Relaxed point defects in CdMg2Se3 (Cmc21)

Each is one defect in a periodic cell, named by the atoms that it adds and removes. Nearby atoms may have rearranged, and its site needn't be the most stable one. Unless it was free, the lattice is the bulk crystal's, which may come from another functional.

Cd in place of one Se atom (Cd9Mg16Se23, charge -4), relaxed in r2SCAN+rVV10:
48
Lattice="0 -7.3433 6.8845 0 -7.3433 -6.8845 12.7155 0 0" pbc="T T T"
Se 8.44 -8.526 -4.28
Se 2.108 -4.866 -4.311
Se 12.585 -8.472 -4.228
Se 4.126 -8.438 -4.137
Se 6.225 -4.951 -4.095
Mg 10.573 -9.879 -3.573
Mg 8.431 -6.105 -3.432
Cd 6.281 -9.728 -3.255
Mg 1.948 -9.524 -3.121
Mg 3.993 -6.064 -3.147
Cd 12.409 -5.715 -2.987
Se 10.106 -10.164 -1.065
Se 0.002 -13.507 -0.985
Cd 1.084 -6.672 -0.915
Se 8.795 -6.239 -0.906
Se 8.461 -13.594 -0.822
Se 4.279 -13.543 -0.763
Se 10.476 -2.619 -0.821
Se 2.249 -2.409 -0.815
Se 2.063 -10.039 -0.65
Se 6.347 -2.386 -0.715
Se 6.128 -9.614 -0.605
Se 4.568 -5.964 -0.649
Mg 11.182 -5.2 -0.303
Mg 10.651 -12.429 -0.083
Cd 12.09 -8.552 -0.106
Mg 2.06 -12.437 0.029
Mg 8.416 -8.605 -0.001
Mg 3.797 -8.34 0.025
Mg 8.496 -1.289 0.049
Cd 12.652 -1.239 0.007
Cd 6.373 -12.17 0.117
Cd 6.8 -4.892 0.144
Mg 4.247 -1.207 0.178
Mg 2.449 -4.703 0.298
Cd 0.272 -6.149 1.782
Se 10.302 -12.099 2.414
Se 10.533 -4.886 2.392
Se 8.476 -8.495 2.59
Se 4.104 -8.443 2.634
Se 12.655 -8.697 2.802
Se 6.459 -4.907 2.819
Se 2.383 -4.572 2.856
Mg 2.063 -9.831 3.47
Mg 10.538 -9.788 3.514
Cd 6.284 -9.724 3.48
Mg 8.632 -6.079 3.5
Mg 4.267 -6.051 3.563

Cd in place of one Se atom (Cd9Mg16Se23, charge -1, atomic moments summing to 0.4 μB), relaxed in r2SCAN+rVV10:
48
Lattice="0 -7.3433 6.8845 0 -7.3433 -6.8845 12.7155 0 0" pbc="T T T"
Se 10.495 -4.837 -4.457
Se 2.221 -4.874 -4.419
Se 0.022 -8.576 -4.34
Se 4.194 -8.566 -4.265
Se 8.521 -8.496 -4.216
Se 6.341 -4.955 -4.121
Mg 2.072 -9.77 -3.448
Cd 6.369 -9.794 -3.364
Mg 4.177 -6.147 -3.446
Mg 8.543 -6.067 -3.416
Cd 0.004 -5.999 -3.37
Mg 10.662 -9.635 -3.337
Se 12.706 -13.374 -1.058
Se 2.33 -9.952 -0.899
Se 4.182 -6.218 -0.863
Se 4.216 -13.583 -0.814
Se 8.498 -13.444 -0.783
Se 10.723 -9.661 -0.774
Cd 12.467 -6.184 -0.759
Se 8.579 -6.12 -0.822
Se 2.15 -2.586 -0.793
Se 10.447 -2.389 -0.828
Se 6.452 -9.722 -0.707
Se 6.361 -2.407 -0.717
Mg 2.065 -12.365 -0.082
Mg 10.682 -12.188 -0.128
Cd 12.685 -1.094 -0.107
Mg 4.272 -8.622 0.046
Cd 6.352 -4.956 0.03
Cd 6.321 -12.249 0.108
Mg 8.598 -8.535 0.069
Mg 4.196 -1.297 0.059
Mg 8.447 -1.14 0.101
Mg 2.282 -4.917 0.186
Cd 0.335 -8.718 0.316
Mg 10.351 -4.628 0.317
Cd 12.563 -6.18 2.065
Se 4.173 -8.558 2.61
Se 8.543 -8.5 2.631
Se 6.293 -4.974 2.697
Se 2.159 -4.874 2.695
Se 10.387 -4.724 2.849
Se 0.022 -8.746 2.968
Mg 2.182 -9.912 3.526
Mg 10.546 -9.882 3.492
Cd 6.373 -9.753 3.498
Mg 4.181 -6.168 3.519
Mg 8.409 -6.122 3.561

Cd in place of one Se atom (Cd9Mg16Se23, charge -3, atomic moments summing to 0.4 μB), loosely relaxed in r2SCAN+rVV10:
48
Lattice="0 -7.3433 6.8845 0 -7.3433 -6.8845 12.7155 0 0" pbc="T T T"
Se 10.458 -4.853 -4.426
Se 2.17 -4.847 -4.382
Se 8.488 -8.561 -4.3
Se 12.646 -8.547 -4.309
Se 4.18 -8.439 -4.177
Se 6.35 -4.92 -4.148
Mg 10.609 -9.868 -3.551
Mg 8.499 -6.142 -3.467
Cd 6.321 -9.777 -3.33
Mg 4.151 -6.015 -3.348
Mg 2.018 -9.533 -3.198
Cd 12.586 -5.965 -3.143
Se 10.123 -10.184 -1.061
Se 0.037 -13.429 -1.022
Se 8.58 -6.222 -0.916
Se 8.499 -13.653 -0.84
Se 4.278 -6.065 -0.772
Se 10.52 -2.651 -0.806
Se 2.279 -2.415 -0.798
Se 4.224 -13.438 -0.74
Se 1.907 -9.675 -0.674
Se 6.182 -9.684 -0.673
Cd 0.647 -6.36 -0.665
Se 6.317 -2.386 -0.719
Mg 10.659 -12.446 -0.075
Mg 2.026 -12.163 -0.065
Mg 10.853 -5.225 -0.126
Cd 12.696 -1.186 -0.102
Mg 8.427 -8.615 -0.026
Mg 8.511 -1.354 0.033
Cd 6.433 -12.229 0.069
Mg 3.992 -8.483 0.079
Cd 11.801 -8.394 0.117
Cd 6.5 -4.939 0.053
Mg 4.24 -1.129 0.14
Mg 2.406 -4.66 0.395
Cd 0.313 -6.145 2.087
Se 10.587 -4.91 2.48
Se 8.549 -8.546 2.561
Se 4.153 -8.469 2.662
Se 6.483 -4.962 2.746
Se 12.687 -8.725 2.895
Se 2.458 -4.582 2.942
Mg 2.113 -9.861 3.503
Mg 10.568 -9.864 3.53
Cd 6.352 -9.712 3.49
Mg 8.644 -6.14 3.484
Mg 4.344 -6.088 3.602

One interstitial Mg atom (Cd16Mg33Se48, charge +2), relaxed in r2SCAN+rVV10:
97
Lattice="12.7155 7.3433 0 -12.7155 7.3433 0 0 7.3433 13.769" pbc="T T T"
Mg 2.165 2.464 0.005
Mg -4.218 6.124 0.021
Cd -0.005 6.092 0.024
Mg 8.495 6.141 0.009
Cd -6.333 9.776 0.027
Mg -2.138 9.791 0.044
Mg 2.118 9.811 0.009
Cd 0.007 13.434 0.015
Mg -2.148 2.481 0.055
Se 4.215 6.161 2.53
Se 4.148 13.498 2.53
Se -4.181 6.152 2.605
Se 6.348 9.7 2.634
Se -10.518 9.8 2.555
Se -2.177 9.837 2.625
Se 2.15 9.82 2.588
Se 10.541 9.848 2.616
Se -4.193 13.517 2.554
Se 0.006 6.04 2.706
Se -6.322 9.718 2.694
Se 0.011 13.415 2.653
Mg 2.189 4.868 3.346
Cd 6.314 12.236 3.331
Mg -8.472 8.546 3.428
Cd -0.011 8.573 3.446
Mg 4.211 8.555 3.422
Mg 8.485 8.568 3.441
Mg 2.128 12.232 3.44
Cd -6.353 12.261 3.44
Mg -2.138 12.279 3.385
Cd 0.013 15.939 3.438
Mg -2.141 4.904 3.482
Mg -4.199 8.546 3.483
Se 2.391 4.763 5.921
Se -2.17 12.453 5.946
Se -8.471 8.508 6.001
Se 4.107 8.517 5.994
Se 8.526 8.615 6.008
Se 2.114 12.189 6.009
Se 6.186 12.215 6.009
Se -2.173 4.997 6.113
Se -4.06 8.49 6.128
Se -6.301 12.295 6.104
Se 0.007 16.067 6.097
Se -0.121 8.575 6.204
Cd 0.285 5.932 6.694
Mg -2.144 10.13 6.743
Mg 8.237 13.346 6.761
Cd 6.292 9.714 6.885
Cd -6.338 9.779 6.911
Mg 2.093 9.797 6.905
Mg 10.578 9.84 6.911
Mg -8.406 13.493 6.904
Mg 4.147 13.462 6.887
Mg -4.253 13.573 6.911
Cd 0.048 13.559 6.918
Mg 2.196 17.082 6.897
Mg -2.042 7.386 8.003
Se -0.099 6.151 9.432
Se -2.16 9.737 9.353
Se 4.204 13.541 9.446
Se 8.625 13.567 9.357
Se 2.137 17.199 9.446
Se 6.4 9.745 9.532
Se 2.228 9.877 9.455
Se -8.567 13.539 9.451
Se -4.185 13.48 9.464
Se -2.172 17.149 9.463
Se -6.385 9.769 9.553
Se 0.001 13.386 9.557
Mg -2.136 12.232 10.329
Mg -10.608 12.262 10.296
Cd 6.326 12.253 10.327
Mg 4.19 15.95 10.34
Mg -4.298 8.626 10.392
Mg 4.264 8.594 10.35
Cd 0.128 8.687 10.446
Mg 10.577 12.155 10.391
Cd -6.396 12.304 10.355
Mg 2.164 12.28 10.361
Mg -4.207 15.883 10.364
Cd -0.002 15.914 10.37
Se 2.152 19.555 12.843
Se -2.177 12.195 12.883
Se 2.18 12.215 12.913
Se -8.51 15.898 12.896
Se -4.168 15.872 12.92
Se 4.16 15.895 12.888
Se 8.547 15.89 12.907
Se -2.178 19.545 12.916
Se -0.008 8.645 13.04
Se -6.362 12.317 12.999
Se 6.385 12.31 12.955
Se -0.012 15.967 13.017
Mg -8.515 13.481 13.739
Mg 4.242 13.487 13.741
Cd 6.339 17.121 13.752

One interstitial Cd atom (Cd17Mg32Se48, charge +2), relaxed in r2SCAN+rVV10:
97
Lattice="12.7155 7.3433 0 -12.7155 7.3433 0 0 7.3433 13.769" pbc="T T T"
Mg -2.146 2.48 0.044
Mg 2.165 2.463 0.002
Mg -4.22 6.127 0.011
Cd 0.003 6.096 0.004
Mg 8.496 6.14 0.007
Cd -6.339 9.769 0.016
Mg -2.138 9.793 0.031
Mg 2.125 9.807 0.002
Cd 0.011 13.431 0.014
Se 4.211 6.157 2.53
Se 4.152 13.5 2.531
Se -4.184 6.15 2.59
Se 6.35 9.702 2.635
Se -10.519 9.804 2.552
Se -2.179 9.841 2.608
Se 2.163 9.82 2.577
Se 10.541 9.841 2.603
Se -4.191 13.515 2.552
Se 0.008 6.045 2.684
Se -6.33 9.717 2.68
Se 0.013 13.412 2.652
Mg 2.18 4.872 3.345
Cd 6.317 12.238 3.335
Mg -2.137 4.902 3.446
Mg -8.476 8.548 3.423
Mg 4.217 8.55 3.422
Cd -0.007 8.58 3.403
Mg 8.487 8.567 3.436
Mg 2.133 12.23 3.435
Cd -6.35 12.257 3.428
Mg -2.136 12.277 3.386
Cd 0.014 15.938 3.431
Mg -4.203 8.547 3.451
Se 2.365 4.769 5.922
Se -2.169 12.431 5.947
Se -8.484 8.507 5.994
Se 4.119 8.505 5.99
Se 8.524 8.599 6.002
Se 2.125 12.184 6.003
Se 6.198 12.216 6.01
Se -2.179 4.951 6.071
Se -4.094 8.503 6.09
Se -6.305 12.287 6.092
Se 0.006 16.047 6.09
Se -0.089 8.598 6.152
Cd 0.257 5.944 6.698
Mg -2.143 10.107 6.75
Mg 8.255 13.345 6.759
Cd 6.297 9.713 6.874
Cd -6.358 9.776 6.909
Mg 2.115 9.794 6.897
Mg 10.577 9.816 6.901
Mg -8.41 13.476 6.894
Cd 0.05 13.539 6.907
Mg 4.154 13.459 6.878
Mg -4.252 13.558 6.902
Mg 2.184 17.083 6.886
Cd -2.049 7.375 7.984
Se -2.159 9.783 9.386
Se 2.225 9.865 9.446
Se -8.55 13.523 9.442
Se 4.194 13.532 9.436
Se 8.581 13.534 9.384
Se 2.15 17.186 9.437
Se -0.054 6.119 9.472
Se 6.391 9.733 9.523
Se -6.38 9.759 9.549
Se 0.007 13.396 9.549
Se -4.186 13.49 9.456
Se -2.171 17.153 9.453
Mg 4.259 8.577 10.34
Mg -10.565 12.233 10.307
Cd 6.283 12.224 10.342
Mg -2.133 12.276 10.338
Mg 4.198 15.936 10.336
Mg -4.292 8.619 10.391
Cd 0.127 8.679 10.449
Mg 10.582 12.156 10.392
Cd -6.38 12.293 10.353
Mg 2.159 12.269 10.351
Mg -4.209 15.891 10.355
Cd 0.001 15.924 10.358
Se -2.175 12.201 12.885
Se 2.184 12.211 12.902
Se -8.514 15.892 12.887
Se -4.169 15.874 12.909
Se 4.165 15.89 12.883
Se 8.547 15.889 12.906
Se -2.176 19.548 12.916
Se 2.162 19.553 12.85
Se -0.006 8.642 13.043
Se -6.36 12.311 12.995
Se 6.382 12.306 12.962
Se -0.009 15.973 13.006
Mg -8.508 13.48 13.742
Mg 4.238 13.485 13.742
Cd 6.34 17.117 13.755

One Cd vacancy (Cd15Mg32Se48, charge -2), loosely relaxed in r2SCAN+rVV10:
95
Lattice="12.7155 7.3433 0 -12.7155 7.3433 0 0 7.3433 13.769" pbc="T T T"
Mg -8.514 6.122 0.011
Mg -4.21 6.111 0.007
Cd 0 6.077 0.005
Mg 4.21 6.111 0.007
Mg 8.514 6.122 0.011
Cd -6.372 9.752 0.011
Cd 6.372 9.752 0.011
Mg -2.117 2.442 0.114
Mg 2.117 2.443 0.114
Cd 0 13.453 0.164
Se -4.165 6.152 2.567
Se 4.166 6.151 2.567
Se -10.651 9.756 2.601
Se -2.18 9.835 2.553
Se 2.18 9.835 2.553
Se 10.652 9.755 2.602
Se -4.172 13.488 2.568
Se 4.173 13.488 2.568
Se 0 6.047 2.654
Se -6.364 9.705 2.666
Se 6.364 9.705 2.666
Se 0 13.574 2.736
Mg -2.129 4.77 3.392
Mg 2.129 4.771 3.391
Mg -8.597 8.602 3.393
Mg -4.214 8.558 3.429
Cd 0 8.579 3.411
Mg 4.214 8.557 3.429
Mg 8.597 8.602 3.393
Cd -6.354 12.255 3.413
Mg -2.032 12.283 3.4
Mg 2.032 12.283 3.399
Cd 6.355 12.255 3.413
Se 0 16 5.902
Se -2.187 4.849 5.986
Se 2.187 4.849 5.986
Se -8.54 8.532 5.991
Se -4.178 8.527 6.003
Se 4.177 8.526 6.003
Se 8.539 8.532 5.991
Se -2.164 12.194 5.989
Se 2.164 12.194 5.989
Se 0 8.619 6.082
Se -6.353 12.302 6.09
Se 6.353 12.302 6.09
Cd 0 6.068 6.844
Mg -4.198 13.468 6.85
Mg 4.198 13.468 6.85
Cd 0 13.571 6.808
Mg -2.046 17.09 6.818
Mg 2.046 17.09 6.817
Mg -4.214 6.112 6.867
Mg 4.213 6.111 6.867
Cd -6.375 9.76 6.862
Mg -2.127 9.807 6.863
Mg 2.127 9.807 6.863
Cd 6.374 9.76 6.862
Se -2.176 9.817 9.429
Se 2.176 9.817 9.429
Se -8.537 13.493 9.442
Se -4.177 13.491 9.433
Se 4.178 13.491 9.433
Se 8.537 13.493 9.442
Se -2.183 17.17 9.42
Se 2.183 17.17 9.42
Se 0 6.051 9.512
Se -6.355 9.719 9.538
Se 6.354 9.719 9.538
Se 0 13.382 9.511
Mg -4.213 8.557 10.33
Mg 4.212 8.556 10.33
Mg -10.59 12.221 10.324
Mg -2.124 12.223 10.32
Mg 2.124 12.224 10.319
Mg 10.589 12.221 10.324
Cd -6.355 12.257 10.327
Cd 6.355 12.257 10.328
Mg -4.211 15.901 10.315
Cd 0 15.922 10.28
Mg 4.211 15.901 10.315
Cd 0 8.579 10.354
Se -2.18 12.183 12.88
Se 2.18 12.183 12.88
Se -8.551 15.873 12.887
Se -4.18 15.867 12.884
Se 4.18 15.867 12.884
Se 8.551 15.873 12.887
Se -2.159 19.551 12.883
Se 2.158 19.551 12.883
Se 0 8.619 12.974
Se -6.363 12.297 12.987
Se 6.363 12.296 12.987
Se 0 15.96 12.958
Mg -2.128 17.146 13.759
Mg 2.128 17.146 13.759
